Relaxed structures from a DFT study of TaCl5 adsorbed on a free monolayer of MoS2, with one top S in 16 missing

They can include metastable forms and reference structures, such as a clean host or a free molecule. Learned potentials proposed many of the starting structures, and made any amorphous part.

A slab (Cl5Mo16S31Ta), relaxed in r2SCAN+rVV10 with the first atom held:
53
Lattice="12.6927 0 0 -6.3464 10.9922 0 0 0 24" pbc="T T F"
S 1.587 0.916 5.052
S 11.08 0.916 5.03
S -1.601 6.423 5.049
S 4.766 6.423 5.022
S 7.893 6.419 5.02
S -3.198 9.201 5.028
S 3.161 9.197 5.024
S 6.335 9.177 4.975
S 4.741 0.935 5.086
S 7.91 0.932 5.076
S -0.015 3.668 5.06
S 3.167 3.668 5.07
S 6.332 3.671 5.074
S 9.496 3.672 5.065
S 1.571 6.426 5.051
S -0.02 9.188 5.069
Mo 6.332 7.397 6.539
Mo 4.79 10.06 6.539
Mo -0.019 1.815 6.603
Mo 3.156 1.841 6.639
Mo 6.33 1.847 6.638
Mo 9.507 1.835 6.617
Mo -1.606 4.59 6.61
Mo 1.576 4.593 6.61
Mo 4.754 4.608 6.615
Mo 7.911 4.604 6.617
Mo -0.017 7.348 6.609
Mo -3.217 7.354 6.574
Mo 3.185 7.359 6.58
Mo -4.825 10.055 6.553
Mo -1.617 10.092 6.626
Mo 1.582 10.091 6.621
S 11.121 0.848 8.131
S -1.624 6.438 8.146
S 1.591 6.44 8.148
S 4.786 6.506 8.134
S 7.879 6.502 8.134
S -3.276 9.155 8.13
S 3.244 9.169 8.136
S 1.528 0.855 8.162
S 4.74 0.925 8.195
S 7.928 0.924 8.185
S -0.015 3.664 8.158
S 3.162 3.699 8.17
S 6.332 3.694 8.184
S 9.507 3.68 8.173
S -0.017 9.169 8.176
Cl 6.568 9.702 10.558
Cl -0.619 1.764 11.232
Cl 2.499 2.461 11.282
Cl -3.04 10.368 11.253
Ta 1.304 0.508 11.519
Cl 1.096 0.189 13.723

A slab (Cl5Mo16S31Ta), relaxed in r2SCAN+rVV10 with the first atom held:
53
Lattice="12.6927 0 0 -6.3464 10.9922 0 0 0 24" pbc="T T F"
S 1.587 0.916 5.052
S 4.766 6.42 5.049
S 7.894 6.419 5.047
S -3.194 9.199 5.048
S 3.163 9.197 5.05
S 6.33 9.176 4.994
S 4.748 0.934 5.104
S 7.912 0.933 5.103
S 11.074 0.915 5.051
S -0.014 3.675 5.076
S 3.169 3.672 5.093
S 6.33 3.673 5.103
S 9.493 3.671 5.09
S -1.602 6.426 5.071
S 1.575 6.427 5.075
S -0.016 9.188 5.089
Mo -0.016 1.814 6.608
Mo 3.152 1.835 6.648
Mo 9.509 1.835 6.646
Mo -1.607 4.59 6.629
Mo 1.576 4.592 6.634
Mo 4.752 4.605 6.647
Mo 7.911 4.604 6.644
Mo -0.014 7.348 6.629
Mo -3.215 7.357 6.6
Mo 3.186 7.359 6.606
Mo 6.33 7.399 6.562
Mo -4.825 10.063 6.564
Mo -1.614 10.091 6.645
Mo 1.583 10.091 6.645
Mo 4.792 10.063 6.563
Mo 6.33 1.847 6.664
S 1.524 0.855 8.164
S 4.732 0.922 8.213
S 7.929 0.923 8.211
S 11.137 0.856 8.162
S -0.016 3.656 8.172
S 3.154 3.681 8.199
S 6.332 3.693 8.212
S 9.509 3.682 8.198
S -1.619 6.437 8.164
S 1.591 6.439 8.171
S 4.786 6.505 8.161
S 7.877 6.506 8.153
S -3.277 9.168 8.156
S -0.016 9.168 8.197
S 3.245 9.171 8.16
Cl 6.281 9.17 10.391
Cl -3.009 7.09 11.343
Cl 6.587 6.248 11.689
Ta 7.778 8.236 11.832
Cl -3.701 10.213 11.757
Cl 7.319 8.476 14.024

A slab (Cl5Mo16S31Ta), relaxed in r2SCAN+rVV10 with the first atom held:
53
Lattice="12.6927 0 0 -6.3464 10.9922 0 0 0 24" pbc="T T F"
S 1.587 0.916 5.052
S 6.331 9.175 4.998
S 4.75 0.934 5.101
S 7.917 0.933 5.103
S 11.075 0.915 5.053
S -0.015 3.678 5.082
S 3.168 3.675 5.094
S 6.333 3.678 5.103
S 9.497 3.675 5.096
S -1.602 6.428 5.083
S 1.573 6.428 5.083
S 4.767 6.422 5.054
S 7.897 6.422 5.054
S -3.193 9.197 5.051
S -0.014 9.186 5.095
S 3.165 9.197 5.054
Mo -0.016 1.816 6.611
Mo 3.154 1.837 6.646
Mo 9.512 1.837 6.648
Mo -1.605 4.593 6.64
Mo 1.577 4.592 6.639
Mo 4.752 4.606 6.648
Mo 7.912 4.607 6.648
Mo -0.015 7.349 6.64
Mo -3.216 7.359 6.611
Mo 3.186 7.359 6.611
Mo 6.333 7.399 6.568
Mo -4.822 10.064 6.564
Mo -1.612 10.093 6.646
Mo 1.584 10.093 6.648
Mo 4.794 10.064 6.568
Mo 6.334 1.849 6.659
S 1.526 0.857 8.159
S 4.739 0.928 8.206
S 7.93 0.926 8.211
S 11.138 0.857 8.166
S -0.014 3.655 8.18
S 3.156 3.68 8.202
S 6.333 3.692 8.211
S 9.509 3.682 8.203
S -1.622 6.44 8.18
S 1.592 6.439 8.178
S 4.786 6.504 8.164
S 7.878 6.505 8.166
S -3.275 9.173 8.16
S -0.015 9.173 8.202
S 3.246 9.173 8.165
Cl 6.288 9.15 10.401
Cl 3.333 0.162 11.37
Cl 0.254 1.045 11.777
Cl -3.74 8.041 11.818
Ta -4.924 10.035 11.887
Cl -5.395 9.782 14.078
